Relaxed surfaces of CeIrSb (Pnma)

Miller indices refer to the conventional cell with roughly a = 7.2 Å, b = 4.6 Å, c = 7.8 Å. A slab's termination, or an adsorbate's site, needn't be the most stable one. Unless it was free, the lattice is the bulk crystal's, which may come from another functional.

A (101) slab (8 Ce, 8 Ir and 8 Sb atoms), relaxed in RPBE:
24
Lattice="4.6149 0 0 0 10.8822 0 0 0 25.4801" pbc="T T F"
Sb 1.154 9.606 7.716
Sb 1.154 3.246 8.547
Ir 3.461 4.624 8.596
Ce 3.461 0.931 8.868
Ce 1.154 6.612 9.027
Ir 3.461 9.099 9.098
Ir 1.154 1.813 10.959
Ce 3.461 4.191 11.047
Ce 1.154 9.808 11.107
Sb 3.461 7.539 11.341
Ir 1.154 6.339 12.031
Sb 3.461 1.086 12.225
Sb 1.154 3.88 13.256
Ir 3.461 9.509 13.449
Sb 1.154 8.309 14.139
Ce 1.154 0.775 14.433
Ce 3.461 6.039 14.373
Ir 3.461 3.153 14.521
Ir 1.154 6.749 16.382
Ce 3.461 9.236 16.453
Ce 1.154 4.035 16.612
Ir 1.154 0.342 16.884
Sb 3.461 1.72 16.933
Sb 3.461 6.242 17.764

A (101) slab with H added as an adsorbate (16 Ce, 1 H, 16 Ir and 16 Sb atoms), relaxed in RPBE with the first 30 atoms held:
49
Lattice="9.2298 0 0 0 10.8822 0 0 0 25.4801" pbc="T T F"
Sb 1.154 9.606 6.466
Sb 5.769 9.606 6.466
Sb 1.154 3.246 7.297
Sb 5.769 3.246 7.297
Ir 3.461 4.624 7.346
Ir 8.076 4.624 7.346
Ce 3.461 0.931 7.618
Ce 8.076 0.931 7.618
Ce 1.154 6.612 7.777
Ce 5.769 6.612 7.777
Ir 3.461 9.099 7.848
Ir 8.076 9.099 7.848
Ir 1.154 1.813 9.709
Ir 5.769 1.813 9.709
Ce 3.461 4.191 9.797
Ce 8.076 4.191 9.797
Ce 1.154 9.808 9.857
Ce 5.769 9.808 9.857
Sb 3.461 7.539 10.091
Sb 8.076 7.539 10.091
Ir 1.154 6.339 10.781
Ir 5.769 6.339 10.781
Sb 3.461 1.086 10.975
Sb 8.076 1.086 10.975
Sb 1.154 3.88 12.006
Sb 5.769 3.88 12.006
Ir 3.461 9.509 12.199
Ir 8.076 9.509 12.199
Sb 1.154 8.309 12.889
Sb 5.769 8.309 12.889
Ce 3.451 6.041 13.12
Ce 8.086 6.041 13.12
Ce 1.154 0.768 13.228
Ce 5.769 0.776 13.185
Ir 3.462 3.157 13.246
Ir 8.076 3.157 13.246
Ir 1.154 6.729 15.139
Ir 5.769 6.754 15.133
Ce 3.505 9.237 15.212
Ce 8.032 9.237 15.212
Ce 1.154 4.023 15.348
Ce 5.769 4.036 15.359
Ir 5.769 0.374 15.64
Ir 1.154 0.345 15.727
Sb 3.442 1.758 15.678
Sb 8.095 1.758 15.678
H 1.154 9.604 16.163
Sb 3.464 6.245 16.509
Sb 8.074 6.245 16.509

A (101) slab with CH3 added as an adsorbate (1 C, 16 Ce, 3 H, 16 Ir and 16 Sb atoms), relaxed in RPBE with the first 30 atoms held:
52
Lattice="9.2298 0 0 0 10.8822 0 0 0 25.4801" pbc="T T F"
Sb 1.154 9.606 6.466
Sb 5.769 9.606 6.466
Sb 1.154 3.246 7.297
Sb 5.769 3.246 7.297
Ir 3.461 4.624 7.346
Ir 8.076 4.624 7.346
Ce 3.461 0.931 7.618
Ce 8.076 0.931 7.618
Ce 1.154 6.612 7.777
Ce 5.769 6.612 7.777
Ir 3.461 9.099 7.848
Ir 8.076 9.099 7.848
Ir 1.154 1.813 9.709
Ir 5.769 1.813 9.709
Ce 3.461 4.191 9.797
Ce 8.076 4.191 9.797
Ce 1.154 9.808 9.857
Ce 5.769 9.808 9.857
Sb 3.461 7.539 10.091
Sb 8.076 7.539 10.091
Ir 1.154 6.339 10.781
Ir 5.769 6.339 10.781
Sb 3.461 1.086 10.975
Sb 8.076 1.086 10.975
Sb 1.154 3.88 12.006
Sb 5.769 3.88 12.006
Ir 3.461 9.509 12.199
Ir 8.076 9.509 12.199
Sb 1.154 8.309 12.889
Sb 5.769 8.309 12.889
Ce 3.461 6.037 13.109
Ce 8.076 6.037 13.109
Ce 1.154 0.752 13.234
Ce 5.769 0.758 13.179
Ir 3.46 3.132 13.216
Ir 8.077 3.132 13.217
Ir 1.153 6.675 15.107
Ir 5.769 6.744 15.116
Ce 3.442 9.252 15.242
Ce 8.094 9.252 15.241
Ce 1.153 3.996 15.321
Ce 5.769 4.017 15.341
Ir 5.769 0.348 15.624
Sb 8.084 1.75 15.643
Sb 3.453 1.75 15.642
Ir 1.154 0.382 15.806
Sb 3.476 6.22 16.484
Sb 8.061 6.221 16.485
C 1.153 9.627 17.193
H 0.291 8.921 17.295
H 2 8.902 17.28
H 1.166 10.197 18.141

A (101) slab with CH3 added as an adsorbate (1 C, 16 Ce, 3 H, 16 Ir and 16 Sb atoms), relaxed in RPBE with the first 30 atoms held:
52
Lattice="9.2298 0 0 0 10.8822 0 0 0 25.4801" pbc="T T F"
Sb 1.154 9.606 6.466
Sb 5.769 9.606 6.466
Sb 1.154 3.246 7.297
Sb 5.769 3.246 7.297
Ir 3.461 4.624 7.346
Ir 8.076 4.624 7.346
Ce 3.461 0.931 7.618
Ce 8.076 0.931 7.618
Ce 1.154 6.612 7.777
Ce 5.769 6.612 7.777
Ir 3.461 9.099 7.848
Ir 8.076 9.099 7.848
Ir 1.154 1.813 9.709
Ir 5.769 1.813 9.709
Ce 3.461 4.191 9.797
Ce 8.076 4.191 9.797
Ce 1.154 9.808 9.857
Ce 5.769 9.808 9.857
Sb 3.461 7.539 10.091
Sb 8.076 7.539 10.091
Ir 1.154 6.339 10.781
Ir 5.769 6.339 10.781
Sb 3.461 1.086 10.975
Sb 8.076 1.086 10.975
Sb 1.154 3.88 12.006
Sb 5.769 3.88 12.006
Ir 3.461 9.509 12.199
Ir 8.076 9.509 12.199
Sb 1.154 8.309 12.889
Sb 5.769 8.309 12.889
Ce 3.461 6.029 13.101
Ce 8.076 6.041 13.112
Ce 1.168 0.742 13.248
Ce 5.761 0.757 13.18
Ir 3.453 3.12 13.211
Ir 8.074 3.14 13.214
Ir 1.177 6.687 15.106
Ir 5.801 6.745 15.122
Ce 3.47 9.224 15.239
Ce 8.106 9.25 15.233
Ce 1.151 3.995 15.321
Ce 5.785 4.029 15.338
Ir 5.743 0.33 15.625
Sb 3.444 1.747 15.622
Sb 8.051 1.758 15.639
Ir 1.056 0.377 15.834
Sb 3.496 6.185 16.474
Sb 8.096 6.232 16.501
H 1.613 8.684 17.072
C 1.709 9.776 17.267
H 2.739 9.955 17.657
H 1.055 9.968 18.134
